Relaxed structures from a DFT study of one N2 molecule in amorphous SiO2 of ordinary density, built by bond switching

They can include metastable forms, forms that only their symmetry keeps from distorting, and reference structures, such as a clean host or a free molecule. Many lattices were held, and may come from another functional. Learned potentials proposed many of the starting structures, and made any amorphous part.

A cell of the film with one added N2 (2 N, 72 O and 36 Si atoms), relaxed in r2SCAN+rVV10:
110
Lattice="11.4902 0.0023 0.0494 0.0017 11.7105 0.0344 0.0495 0.0341 11.5699" pbc="T T T"
O 4.934 4.195 0.225
O 2.569 5.856 0.209
Si 6.065 7.613 0.222
O 0.731 7.68 0.258
Si 1.254 2.071 0.361
Si 4.333 2.688 0.378
O 2.747 2.657 0.642
O 1.25 0.516 0.841
N 4.382 11.047 0.928
Si 8.15 4.197 1.146
O 5.094 6.689 1.12
O 0.206 3.012 1.173
Si 1.548 6.625 1.214
O 7.048 8.427 1.174
Si 6.82 1.528 1.439
Si 5.33 5.145 1.487
O 5.268 2.052 1.578
O 7.962 2.659 1.566
O 9.621 4.7 1.566
O 6.92 5.009 1.84
N 4.712 10.483 1.827
O 0.595 5.524 1.926
O 9.266 9.231 2.043
Si 11.089 4.252 2.091
O 2.39 7.482 2.325
Si 1.175 11.538 2.33
Si 7.811 8.714 2.54
O 2.079 10.194 2.519
O 7.141 0.534 2.646
O 11.124 11.07 2.601
O 4.348 4.705 2.667
O 0.147 8.469 2.838
Si 10.514 9.61 2.966
Si 1.718 8.721 3.132
O 1.652 0.988 3.304
O 7.869 7.407 3.49
O 7.114 9.824 3.468
O 10.88 3.803 3.642
Si 7.164 11.335 4.007
O 3.382 2.798 4.217
Si 4.185 4.196 4.178
O 10.05 9.627 4.503
Si 2.426 1.563 4.593
O 8.352 3.748 4.559
O 1.958 8.742 4.723
O 5.671 4.008 4.777
Si 9.926 3.609 4.944
O 3.311 5.343 4.892
O 5.833 11.588 4.876
O 8.486 11.617 4.923
Si 8.216 7.151 5.046
O 9.821 6.881 5.081
O 3.281 0.362 5.227
Si 7.105 4.308 5.448
Si 9.798 10.839 5.523
O 7.347 5.901 5.597
O 1.307 2.046 5.654
O 10.139 2.189 5.651
O 0.883 6.225 5.665
O 4.168 9.615 5.665
Si 4.535 11.2 5.737
O 11.18 11.656 5.727
O 7.83 8.389 6.015
O 10.354 4.621 6.134
Si 2.409 5.887 6.105
Si 10.817 6.162 6.133
Si 2.817 8.818 6.096
Si 11.412 1.44 6.278
O 3.076 7.292 6.594
O 7.118 3.578 6.892
O 9.549 10.167 6.965
O 2.395 4.721 7.218
Si 8.259 9.266 7.306
O 2.052 9.6 7.308
O 4.803 11.502 7.308
O 10.585 6.829 7.586
O 7.132 10.353 7.63
O 4.63 3.364 7.712
O 11.454 1.51 7.899
Si 6.178 3.372 8.188
Si 3.131 3.682 8.221
O 2.416 2.249 8.313
Si 5.689 10.563 8.28
O 5.079 9.062 8.44
O 8.594 8.322 8.562
Si 9.532 7.026 8.8
Si 1.192 1.387 8.916
O 8.591 5.733 8.931
Si 1.756 9.94 8.878
O 6.652 2.012 8.951
O 1.565 11.527 9.064
O 6.284 4.633 9.192
O 0.495 9.094 9.459
O 1.383 6.561 9.569
O 3.064 4.435 9.658
O 3.949 6.932 9.652
Si 4.281 8.515 9.734
O 5.777 11.324 9.692
O 2.966 9.441 9.843
Si 7.447 5.375 10.011
Si 6.049 1.115 10.168
Si 2.77 5.937 10.162
O 10.355 7.202 10.174
Si 0.398 7.675 10.252
O 0.864 2.035 10.368
O 4.671 1.87 10.599
O 6.92 6.724 10.73
O 5.209 8.732 11.028
O 8.063 4.374 11.113
O 6.987 0.975 11.49

A cell of the film with one added N2 (2 N, 72 O and 36 Si atoms), relaxed in r2SCAN+rVV10:
110
Lattice="11.4902 0.0023 0.0494 0.0017 11.7105 0.0344 0.0495 0.0341 11.5699" pbc="T T T"
O 4.957 4.142 0.228
O 2.55 5.836 0.21
Si 6.061 7.619 0.209
Si 1.24 2.067 0.347
O 0.721 7.671 0.275
Si 4.307 2.656 0.386
O 2.719 2.689 0.625
O 1.3 0.51 0.814
O 5.069 6.659 1.045
O 0.177 2.979 1.171
Si 8.115 4.203 1.154
Si 1.529 6.6 1.219
O 7.063 8.378 1.186
Si 6.777 1.52 1.458
Si 5.318 5.133 1.468
O 5.205 1.984 1.593
O 7.89 2.677 1.594
O 9.598 4.677 1.559
O 6.904 5.043 1.85
O 0.57 5.497 1.916
O 9.3 9.266 1.998
Si 11.065 4.227 2.082
O 2.373 7.439 2.337
Si 1.252 11.521 2.3
Si 7.863 8.719 2.517
O 2.161 10.172 2.464
O 11.195 11.078 2.584
O 7.124 0.536 2.663
O 4.333 4.701 2.65
O 0.174 8.492 2.835
Si 10.545 9.635 2.938
Si 1.752 8.722 3.115
O 1.732 0.96 3.286
O 7.136 9.823 3.431
O 7.971 7.421 3.477
N 4.757 8.214 3.492
O 10.866 3.785 3.633
N 5.167 7.338 4.04
Si 7.156 11.321 4.01
O 3.414 2.79 4.224
Si 4.185 4.205 4.169
O 10.043 9.654 4.461
Si 2.447 1.565 4.594
O 8.342 3.748 4.553
O 1.98 8.77 4.711
O 5.673 4.061 4.775
Si 9.914 3.607 4.936
O 3.276 5.327 4.874
O 5.818 11.545 4.875
O 8.468 11.613 4.938
Si 8.249 7.173 5.047
O 9.852 6.937 5.132
O 3.283 0.387 5.294
Si 7.11 4.33 5.449
Si 9.796 10.84 5.51
O 1.292 2.058 5.612
O 7.401 5.913 5.605
O 10.122 2.192 5.65
O 0.885 6.236 5.661
O 11.175 11.662 5.71
O 4.146 9.643 5.759
Si 4.537 11.217 5.784
O 7.808 8.417 5.988
O 10.35 4.628 6.115
Si 2.406 5.889 6.098
Si 2.792 8.826 6.116
Si 10.831 6.163 6.152
Si 11.407 1.447 6.257
O 3.08 7.293 6.579
O 7.108 3.588 6.889
O 9.567 10.147 6.945
O 2.388 4.729 7.216
Si 8.269 9.26 7.294
O 1.996 9.574 7.325
O 4.848 11.535 7.342
O 10.624 6.787 7.626
O 7.157 10.351 7.65
O 4.622 3.37 7.705
O 11.455 1.521 7.877
Si 6.168 3.388 8.187
Si 3.126 3.695 8.219
O 2.407 2.264 8.314
Si 5.717 10.567 8.303
O 8.607 8.292 8.528
O 5.09 9.076 8.471
Si 9.543 7.005 8.808
Si 1.181 1.397 8.905
O 8.605 5.712 8.944
Si 1.736 9.948 8.893
O 6.63 2.037 8.972
O 1.552 11.537 9.052
O 6.27 4.66 9.176
O 0.48 9.113 9.501
O 3.073 4.459 9.65
O 1.382 6.583 9.574
O 3.945 6.965 9.686
O 5.811 11.32 9.716
Si 4.279 8.549 9.766
O 2.962 9.472 9.847
Si 7.434 5.387 10.006
Si 6.043 1.118 10.181
Si 2.767 5.954 10.167
O 10.345 7.208 10.192
Si 0.388 7.682 10.271
O 0.84 2.037 10.357
O 4.635 1.818 10.615
O 6.918 6.758 10.693
O 8.019 4.382 11.122
O 5.199 8.773 11.069
O 6.978 0.992 11.504

A cell of the film with one added N2 (2 N, 72 O and 36 Si atoms), relaxed in r2SCAN+rVV10:
110
Lattice="11.4902 0.0023 0.0494 0.0017 11.7105 0.0344 0.0495 0.0341 11.5699" pbc="T T T"
O 2.625 5.815 0.226
O 5.017 4.156 0.258
Si 6.107 7.608 0.253
O 0.805 7.656 0.266
Si 1.31 2.055 0.372
Si 4.381 2.661 0.402
O 2.793 2.673 0.642
O 1.356 0.502 0.847
O 5.147 6.668 1.148
O 0.253 2.979 1.194
Si 8.19 4.184 1.174
Si 1.608 6.594 1.227
O 7.136 8.389 1.184
Si 6.849 1.503 1.473
Si 5.389 5.126 1.516
O 5.284 1.988 1.607
O 7.975 2.65 1.596
O 9.67 4.665 1.581
O 6.977 5.009 1.881
O 0.643 5.5 1.933
Si 11.14 4.226 2.105
O 9.328 9.257 2.077
O 2.46 7.442 2.336
Si 1.298 11.51 2.33
O 2.218 10.167 2.492
Si 7.878 8.707 2.555
O 11.246 11.055 2.624
O 7.189 0.518 2.68
O 4.402 4.674 2.687
O 0.238 8.47 2.825
Si 10.604 9.608 2.979
Si 1.813 8.707 3.121
O 1.769 0.953 3.316
O 7.953 7.404 3.509
O 7.122 9.803 3.458
O 10.937 3.786 3.659
Si 7.212 11.304 4.029
Si 4.246 4.181 4.204
O 3.455 2.78 4.26
O 10.151 9.603 4.52
Si 2.5 1.542 4.622
O 8.411 3.74 4.58
O 2.04 8.733 4.716
O 5.734 4.007 4.802
O 3.37 5.333 4.907
O 5.897 11.568 4.919
O 8.549 11.563 4.929
Si 9.984 3.592 4.96
O 9.888 6.863 5.107
Si 8.286 7.141 5.066
O 3.346 0.352 5.288
Si 7.168 4.301 5.472
Si 9.871 10.808 5.539
O 7.412 5.895 5.619
O 1.358 2.03 5.657
O 10.188 2.167 5.658
O 0.943 6.212 5.688
O 4.237 9.598 5.695
O 11.242 11.639 5.747
Si 4.6 11.182 5.783
O 7.898 8.383 6.028
Si 2.469 5.874 6.122
Si 2.878 8.804 6.103
O 10.42 4.597 6.154
Si 10.879 6.14 6.159
Si 11.465 1.426 6.288
O 3.134 7.28 6.61
O 7.18 3.567 6.916
O 9.622 10.145 6.984
O 2.459 4.702 7.232
Si 8.326 9.253 7.327
O 2.105 9.588 7.308
O 4.863 11.472 7.356
O 10.641 6.797 7.615
O 7.196 10.34 7.642
O 4.69 3.334 7.722
O 11.504 1.509 7.909
Si 6.235 3.357 8.208
Si 3.194 3.663 8.234
O 2.468 2.236 8.333
Si 5.765 10.537 8.318
O 5.171 9.034 8.5
O 8.656 8.304 8.579
Si 9.587 7.006 8.825
Si 1.239 1.375 8.928
Si 1.812 9.927 8.878
O 6.705 2.003 8.984
O 8.638 5.722 8.965
O 1.596 11.511 9.065
O 6.328 4.623 9.206
O 0.563 9.061 9.459
O 1.443 6.527 9.582
O 3.147 4.424 9.667
O 4.003 6.936 9.7
O 5.854 11.301 9.728
Si 4.338 8.519 9.785
O 3.029 9.454 9.845
Si 7.48 5.372 10.034
Si 6.108 1.095 10.196
Si 2.834 5.918 10.181
O 10.415 7.188 10.196
N 9.348 11.096 10.182
Si 0.464 7.648 10.262
O 0.906 2.016 10.382
O 4.715 1.826 10.631
O 6.936 6.727 10.732
N 10.129 11.069 10.973
O 8.091 4.376 11.143
O 5.23 8.745 11.107
O 7.038 0.959 11.523

A cell of the film with one added N2 (2 N, 72 O and 36 Si atoms), relaxed in r2SCAN+rVV10:
110
Lattice="11.6134 0.1651 0.2211 0.1657 11.8812 -0.0289 0.2211 -0.0281 11.6669" pbc="T T T"
Si 5.807 10.82 0.434
O 10.513 6.198 0.679
Si 1.107 9.675 0.945
Si 11.582 2.861 1.025
O 11.656 8.629 1.017
Si 9.515 5.029 1.127
O 4.442 2.273 1.202
O 7.217 11.129 1.152
O 11.258 1.304 1.263
O 6.404 4.413 1.521
O 2.479 9.062 1.48
O 1.351 3.079 1.556
O 4.776 10.31 1.552
O 10.405 3.785 1.654
O 9.684 11.365 1.94
O 0.597 10.735 2.047
O 8.575 5.645 2.304
Si 8.157 11.669 2.33
Si 10.923 0.17 2.353
Si 3.758 9.378 2.389
O 7.82 1.393 2.54
O 4.346 7.895 2.681
Si 4.232 2.108 2.784
Si 7.169 5.011 2.821
O 3.376 0.755 3.029
Si 1.755 3.557 3.052
O 1.501 5.139 3.174
O 3.34 3.352 3.298
O 6.195 6.071 3.522
O 6.563 8.662 3.551
O 5.581 2.037 3.665
O 11.508 7.341 3.727
O 7.806 10.923 3.736
O 10.891 0.818 3.831
Si 7.185 2.204 3.796
O 7.529 3.779 3.803
Si 5.483 7.494 3.754
O 9.131 8.633 3.822
O 3.384 10.172 3.777
O 0.913 2.679 4.135
Si 1.037 6.255 4.226
Si 7.776 9.401 4.279
Si 3.212 11.71 4.289
Si 10.171 7.688 4.581
Si 0.345 1.252 4.673
O 2.239 7.198 4.747
O 1.549 0.175 4.845
O 7.854 1.557 5.107
O 9.53 6.256 5.085
O 4.831 7.522 5.227
O 4.075 0.238 5.495
O 0.367 5.469 5.488
Si 3.382 7.293 5.894
O 10.666 8.475 5.917
O 7.514 9.291 5.872
Si 10.44 5.51 6.232
O 11.173 1.634 6.288
O 10.04 4.001 6.52
O 3.382 5.846 6.634
Si 7.682 1.159 6.659
Si 4.843 0.367 6.906
O 3.123 8.534 6.924
O 6.101 1.415 6.954
O 8.14 11.491 7.003
Si 7.143 10.215 7.15
O 5.615 10.771 7.147
Si 10.266 2.577 7.248
Si 10.843 7.963 7.439
O 8.775 1.996 7.502
O 10.324 6.425 7.571
O 0.781 7.838 7.626
O 4.097 3.57 7.869
O 3.839 0.912 8.046
Si 3.851 5.16 8.01
Si 2.051 8.682 8.138
O 9.975 8.946 8.362
O 5.201 5.923 8.506
O 7.273 9.395 8.511
O 1.598 10.188 8.546
O 11.019 2.73 8.663
Si 3.582 2.33 8.79
O 1.999 2.547 8.932
O 2.721 5.413 9.164
Si 0.556 2.127 9.486
O 2.656 8.036 9.487
O 0.581 0.532 9.697
Si 0.849 10.833 9.849
Si 5.654 6.22 10.037
Si 7.239 8.887 10.032
Si 10.17 9.066 9.96
N 8.411 0.34 10.143
O 6.779 7.353 10.06
O 4.316 2.352 10.234
Si 2.805 6.618 10.255
O 10.949 10.442 10.252
O 11.084 7.796 10.381
N 9.139 1.035 10.614
O 6.324 4.896 10.62
O 8.726 9.034 10.667
O 0.299 2.901 10.882
O 4.305 6.589 10.893
O 6.205 9.687 10.955
O 1.621 10.413 11.208
O 6.753 2.503 11.345
O 1.596 6.462 11.311
O 5.352 0.233 11.363
Si 5.267 1.835 11.435
O 8.733 4.412 11.636
Si 7.147 4.04 11.687
Si 11.738 7.273 11.767

A cell of the film with one added N2 (2 N, 72 O and 36 Si atoms), relaxed in r2SCAN+rVV10:
110
Lattice="11.6134 0.1651 0.2211 0.1657 11.8812 -0.0289 0.2211 -0.0281 11.6669" pbc="T T T"
Si 5.831 10.791 0.432
O 10.49 6.245 0.656
Si 11.542 2.877 1.032
Si 1.107 9.702 0.958
Si 9.495 5.072 1.1
O 11.644 8.659 1.077
O 7.259 11.075 1.126
O 4.492 2.241 1.187
O 11.161 1.329 1.253
O 6.394 4.406 1.469
O 2.491 9.096 1.47
O 1.315 3.049 1.579
O 10.387 3.836 1.645
O 4.806 10.308 1.569
O 0.633 10.797 2.042
O 9.699 11.319 2.004
O 8.535 5.685 2.263
Si 8.158 11.623 2.333
Si 10.916 0.189 2.365
Si 3.77 9.382 2.391
O 7.81 1.346 2.53
O 4.338 7.891 2.686
Si 4.249 2.105 2.767
Si 7.153 4.997 2.775
O 3.388 0.757 3.023
Si 1.761 3.551 3.055
O 1.506 5.135 3.171
O 3.352 3.356 3.251
O 6.151 6.015 3.505
O 6.578 8.59 3.559
O 5.589 2.05 3.665
O 7.576 3.754 3.717
O 11.51 7.336 3.724
O 7.761 10.889 3.733
O 10.909 0.854 3.835
Si 7.197 2.188 3.776
Si 5.467 7.452 3.754
O 9.138 8.634 3.845
O 3.4 10.173 3.781
O 0.953 2.686 4.174
Si 1.042 6.253 4.222
Si 7.763 9.371 4.288
Si 3.227 11.713 4.284
Si 10.18 7.681 4.59
Si 0.369 1.256 4.688
O 2.238 7.203 4.74
O 1.564 0.168 4.845
O 7.857 1.559 5.102
O 9.542 6.246 5.089
O 4.823 7.483 5.234
O 4.093 0.245 5.484
O 0.379 5.471 5.489
Si 3.367 7.293 5.901
O 10.684 8.459 5.928
O 7.491 9.279 5.88
Si 10.455 5.5 6.236
O 11.197 1.613 6.307
N 6.566 4.523 6.3
O 10.079 3.981 6.505
Si 7.688 1.155 6.655
O 3.332 5.855 6.657
Si 4.846 0.378 6.902
N 7.349 5.047 6.89
O 3.113 8.545 6.922
O 6.109 1.418 6.959
O 8.133 11.483 7.006
Si 7.129 10.211 7.154
O 5.606 10.779 7.158
Si 10.283 2.565 7.252
O 8.787 1.987 7.496
Si 10.852 7.947 7.452
O 10.337 6.408 7.579
O 0.787 7.82 7.649
O 4.092 3.601 7.904
O 3.829 0.935 8.026
Si 3.804 5.183 8.039
Si 2.049 8.686 8.147
O 9.974 8.936 8.36
O 5.138 5.98 8.525
O 7.257 9.387 8.516
O 1.565 10.186 8.546
O 11.025 2.733 8.671
Si 3.589 2.34 8.801
O 2.01 2.567 8.962
O 2.686 5.428 9.204
Si 0.563 2.144 9.499
O 2.68 8.054 9.492
O 0.601 0.552 9.711
Si 0.816 10.85 9.841
Si 7.231 8.863 10.032
Si 10.159 9.109 9.954
Si 5.635 6.217 10.05
O 6.791 7.323 10.07
O 4.346 2.323 10.231
O 10.889 10.519 10.219
Si 2.802 6.644 10.283
O 11.118 7.883 10.404
O 6.299 4.861 10.575
O 8.716 9.037 10.661
O 0.282 2.917 10.891
O 4.301 6.59 10.928
O 6.187 9.644 10.96
O 1.577 10.398 11.195
O 5.4 0.205 11.348
O 6.802 2.478 11.308
O 1.594 6.517 11.345
Si 5.315 1.807 11.417
Si 7.154 4.03 11.641
O 8.731 4.441 11.599
Si 11.734 7.326 11.793

A cell of the film with one added N2 (2 N, 72 O and 36 Si atoms), relaxed in r2SCAN+rVV10:
110
Lattice="11.6134 0.1651 0.2211 0.1657 11.8812 -0.0289 0.2211 -0.0281 11.6669" pbc="T T T"
Si 5.822 10.786 0.4
O 10.469 6.291 0.627
Si 1.129 9.665 0.937
Si 11.604 2.859 0.976
Si 9.524 5.071 1.059
O 11.638 8.652 1.064
O 7.236 11.097 1.108
O 11.175 1.328 1.211
O 4.496 2.236 1.182
O 1.368 3.018 1.542
O 6.452 4.316 1.529
O 2.482 9.037 1.496
O 4.793 10.264 1.517
O 10.462 3.851 1.552
O 9.701 11.321 1.929
O 0.649 10.799 1.974
Si 10.922 0.178 2.305
O 8.589 5.625 2.269
Si 8.168 11.635 2.293
Si 3.78 9.346 2.378
O 7.834 1.36 2.509
O 4.347 7.854 2.675
Si 4.263 2.091 2.762
Si 7.207 4.965 2.809
O 3.397 0.744 3.013
Si 1.776 3.523 3.029
O 1.478 5.095 3.156
O 3.366 3.342 3.254
O 6.215 6.026 3.487
O 6.545 8.627 3.545
O 5.607 2.025 3.655
O 11.527 7.326 3.695
Si 5.488 7.438 3.739
O 9.111 8.589 3.734
O 7.797 10.888 3.693
O 10.904 0.822 3.784
Si 7.215 2.17 3.776
O 7.582 3.744 3.805
O 3.417 10.154 3.76
O 0.954 2.652 4.128
Si 1.03 6.219 4.208
Si 7.777 9.368 4.235
Si 3.222 11.692 4.265
Si 10.164 7.668 4.507
Si 0.356 1.231 4.64
O 2.265 7.113 4.728
O 1.55 0.14 4.811
O 9.526 6.227 5.006
O 7.881 1.497 5.076
O 4.845 7.433 5.219
O 4.071 0.227 5.478
O 0.334 5.478 5.482
O 10.621 8.52 5.822
O 7.547 9.272 5.835
Si 3.39 7.245 5.886
O 11.159 1.631 6.234
Si 10.402 5.526 6.21
Si 7.697 1.126 6.634
O 10.072 4.023 6.617
O 3.378 5.851 6.723
O 3.103 8.532 6.848
Si 4.859 0.346 6.877
O 6.116 1.391 6.911
O 8.15 11.463 7.012
Si 7.154 10.182 7.117
O 5.629 10.745 7.105
Si 10.276 2.541 7.244
Si 10.796 8.035 7.351
O 8.772 1.984 7.472
O 10.175 6.537 7.467
O 0.743 7.818 7.524
O 4.197 3.576 7.884
O 3.874 0.904 8.027
Si 3.932 5.159 8.066
Si 2.023 8.642 8.057
O 10.017 9.056 8.311
N 0.398 4.966 8.501
O 5.273 5.959 8.528
O 7.265 9.333 8.466
O 1.574 10.139 8.49
O 11.03 2.53 8.667
Si 3.626 2.328 8.763
O 2.037 2.574 8.831
O 2.877 5.35 9.299
Si 0.646 2.068 9.449
O 2.649 7.974 9.38
O 0.818 0.503 9.73
N 11.429 5.272 9.658
Si 0.905 10.804 9.821
Si 10.202 9.182 9.913
Si 7.275 8.874 10.004
Si 5.695 6.255 10.073
O 6.891 7.319 10.102
O 4.314 2.319 10.229
O 10.949 10.577 10.213
Si 2.856 6.65 10.278
O 11.15 7.945 10.361
O 8.758 9.115 10.613
O 6.263 4.894 10.683
O 0.39 2.852 10.837
O 4.362 6.733 10.906
O 6.215 9.66 10.911
O 1.662 10.286 11.151
O 5.373 0.202 11.329
O 6.787 2.475 11.281
O 1.612 6.538 11.308
Si 5.298 1.805 11.403
O 8.732 4.435 11.583
Si 7.158 4.011 11.669
Si 11.739 7.342 11.75

A cell of the film with one added N2 (2 N, 72 O and 36 Si atoms), relaxed in r2SCAN+rVV10:
110
Lattice="11.6134 0.1651 0.2211 0.1657 11.8812 -0.0289 0.2211 -0.0281 11.6669" pbc="T T T"
Si 5.763 10.801 0.454
O 10.489 6.241 0.666
Si 11.508 2.909 0.984
O 11.592 8.676 1.048
Si 1.063 9.705 0.952
Si 9.482 5.084 1.125
O 7.148 11.113 1.207
O 11.202 1.358 1.274
O 4.59 2.159 1.294
O 1.325 3.168 1.396
O 2.414 9.076 1.522
O 6.42 4.36 1.556
O 4.685 10.354 1.554
O 10.359 3.832 1.659
O 9.601 11.408 1.907
O 0.541 10.787 2.021
Si 10.843 0.195 2.325
O 8.543 5.687 2.309
Si 3.701 9.406 2.416
Si 8.086 11.69 2.364
O 7.706 1.407 2.591
O 4.323 7.935 2.7
Si 7.159 5.017 2.843
Si 4.24 2.125 2.853
Si 1.7 3.575 2.919
O 3.392 0.781 3.131
O 1.429 5.145 3.143
O 3.283 3.385 3.175
O 6.152 6.074 3.503
O 6.561 8.658 3.577
O 11.491 7.378 3.748
O 10.776 0.773 3.826
O 5.531 2.145 3.824
O 7.544 3.808 3.849
Si 5.462 7.505 3.761
O 3.327 10.189 3.809
O 7.766 10.949 3.779
Si 7.149 2.24 3.873
O 0.805 2.634 3.903
O 9.124 8.701 3.882
Si 1 6.249 4.224
Si 7.744 9.429 4.325
Si 3.164 11.719 4.353
Si 0.263 1.262 4.592
Si 10.164 7.738 4.616
O 1.481 0.211 4.831
O 2.234 7.13 4.778
O 9.488 6.32 5.115
O 7.84 1.569 5.161
O 4.814 7.518 5.237
O 0.306 5.469 5.473
O 3.989 0.177 5.611
N 2.753 2.901 5.934
Si 3.376 7.273 5.922
O 7.447 9.328 5.913
O 10.69 8.505 5.95
O 11.107 1.708 6.199
Si 10.389 5.545 6.249
N 1.831 3.304 6.407
O 9.954 4.048 6.547
Si 7.656 1.163 6.713
O 3.427 5.848 6.705
O 3.1 8.531 6.928
Si 4.8 0.385 6.991
O 6.068 1.422 6.979
O 8.096 11.496 7.092
Si 10.236 2.608 7.225
Si 7.094 10.219 7.221
O 5.574 10.795 7.272
O 8.766 1.995 7.543
Si 10.84 7.99 7.474
O 10.307 6.457 7.593
O 0.774 7.843 7.682
O 3.831 0.988 8.136
O 4.208 3.645 8.077
Si 3.902 5.228 8.114
Si 2.048 8.705 8.157
O 9.963 8.988 8.375
O 1.583 10.216 8.539
O 11.075 2.732 8.591
O 5.227 6.044 8.585
O 7.228 9.347 8.556
Si 3.616 2.39 8.929
O 2.037 2.641 9.08
O 2.748 5.488 9.238
Si 0.558 2.168 9.479
O 2.68 8.105 9.515
O 0.634 0.576 9.698
Si 0.845 10.875 9.843
Si 10.159 9.148 9.97
Si 5.666 6.258 10.136
Si 7.24 8.875 10.091
O 6.866 7.317 10.195
O 10.922 10.539 10.234
Si 2.82 6.704 10.315
O 4.324 2.363 10.375
O 11.077 7.88 10.396
O 6.239 4.875 10.69
O 8.724 9.125 10.693
O 4.317 6.681 10.97
O 6.17 9.63 11.013
O 11.744 3.092 11.059
O 1.597 10.412 11.202
O 5.39 0.201 11.312
O 6.82 2.479 11.343
O 1.587 6.553 11.346
Si 5.342 1.796 11.486
O 8.708 4.476 11.624
Si 7.143 4.03 11.706
Si 11.711 7.331 11.781

A cell of the film with one added N2 (2 N, 72 O and 36 Si atoms), relaxed in r2SCAN+rVV10:
110
Lattice="12.2998 -0.1893 0.2126 -0.1886 11.4573 0.0332 0.2144 0.0324 11.7593" pbc="T T T"
Si 1.778 5.146 0.373
O 5.414 11.354 0.362
O 2.457 6.6 0.568
O 6.725 9.042 0.631
O 8.175 -0.064 0.703
Si 9.787 -0.097 0.716
O 10.026 9.833 0.975
O 2.788 4.097 1.149
O 0.321 5.042 1.115
Si 6.118 7.594 1.069
Si 10.545 8.327 1.149
Si 6.623 10.603 1.1
O 4.611 7.796 1.608
Si 1.149 9.274 1.582
O 10.39 0.78 1.897
Si 3.164 7.172 1.919
O 11.992 8.383 1.872
O 9.559 7.521 2.13
O 1.203 10.796 2.156
O 7.01 6.993 2.276
O 2.211 8.378 2.421
O 6.267 10.654 2.672
O 11.305 3.019 2.792
Si 2.882 4.343 2.771
Si 12.258 4.305 2.822
O 3.293 5.917 2.965
Si 8.289 7.515 3.125
Si 10.941 1.502 3.204
O 1.368 4.087 3.306
Si 1.262 0.035 3.59
O 3.79 3.313 3.616
O 11.597 5.458 3.739
O 8.007 9.005 3.719
O 12.214 0.732 3.826
O 2.493 1.02 3.967
Si 6.851 10.087 4.067
O 9.756 1.487 4.274
O 8.553 6.534 4.365
Si 3.229 2.252 4.731
O 0.616 7.604 4.672
O 1.001 10.252 4.651
O 7.508 11.336 4.846
O 5.644 9.36 4.882
O 3.016 8.514 5.142
Si 8.521 1.198 5.238
Si 12.035 6.099 5.166
O 7.596 2.545 5.266
Si 1.419 8.845 5.313
O 4.498 1.694 5.589
O 2.212 3.025 5.733
O 0.603 5.214 5.803
Si 4.319 9.217 5.803
Si 9.094 6.295 5.867
O 10.692 6.531 5.959
O 8.827 4.737 6.214
O 3.776 10.684 6.182
Si 7.61 3.694 6.413
O 6.251 4.541 6.537
Si 1.137 3.898 6.56
Si 4.626 0.558 6.744
O 9.13 0.996 6.73
O 8.327 7.307 6.88
O 0.965 8.981 6.858
O 6.16 0.219 7.206
O 12.164 2.753 7.159
O 4.693 8.43 7.171
O 4.309 5.857 7.476
O 7.744 2.937 7.846
Si 5.38 4.735 7.886
O 7.667 9.664 7.922
O 3.74 0.975 8.031
O 1.818 4.354 7.965
Si 8.756 1.715 8.142
Si 4.025 7.299 8.129
Si 8.275 8.182 8.242
O 4.676 3.356 8.252
O 2.441 7.386 8.275
Si 1.273 8.478 8.351
Si 6.814 10.941 8.446
Si 11.637 2.227 8.599
O 11.979 0.659 8.796
O 10.054 2.389 8.798
O 9.739 8.136 8.903
O 8.043 0.576 9.04
Si 4.046 2.16 9.096
O 6.181 5.236 9.22
O 12.289 7.567 9.238
O 1.811 9.743 9.192
O 7.329 7.557 9.367
Si 1.606 3.801 9.47
O 4.721 7.383 9.594
O 5.762 10.566 9.621
O 2.666 2.615 9.785
O 12.387 3.055 9.782
Si 10.986 8.261 9.901
Si 6.141 6.68 9.967
O 11.299 9.826 9.962
Si 11.861 -0.111 10.211
O 5.122 1.601 10.167
N 9.451 5.072 10.322
Si 5.139 0.049 10.647
O 1.844 4.95 10.56
Si 1.962 10.445 10.632
O 0.996 0.123 10.757
O 3.42 11.061 10.782
O 10.66 0.506 11.108
N 9.207 4.49 11.238
O 10.771 7.697 11.415
O 6.321 6.607 11.568
O 1.766 9.338 11.782
